Relaxed crystal structures

KGdCuO3 (C2/m), relaxed in r2SCAN+U+rVV10:
{"group": "C2/m", "cell": {"a": 12.844, "b": 3.818, "c": 7.164, "beta": 104.48}, "sites": [["K", "4i", 0.1443, 0, 0.0629], ["Gd", "4i", 0.1504, 0, 0.5771], ["Cu", "4i", 0.4925, 0, 0.7168], ["O", "4i", 0.0072, 0, 0.2995], ["O", "4i", 0.3338, 0, 0.6335], ["O", "4i", 0.3521, 0, 0.2292]]}

KNdPdO3 (C2/m), relaxed in r2SCAN+U+rVV10:
{"group": "C2/m", "cell": {"a": 13.22, "b": 3.939, "c": 7.309, "beta": 105.04}, "sites": [["K", "4i", 0.1431, 0, 0.0649], ["Nd", "4i", 0.1496, 0, 0.5799], ["Pd", "4i", 0.4939, 0, 0.7294], ["O", "4i", 0.0062, 0, 0.3027], ["O", "4i", 0.3323, 0, 0.6365], ["O", "4i", 0.3475, 0, 0.2161]]}
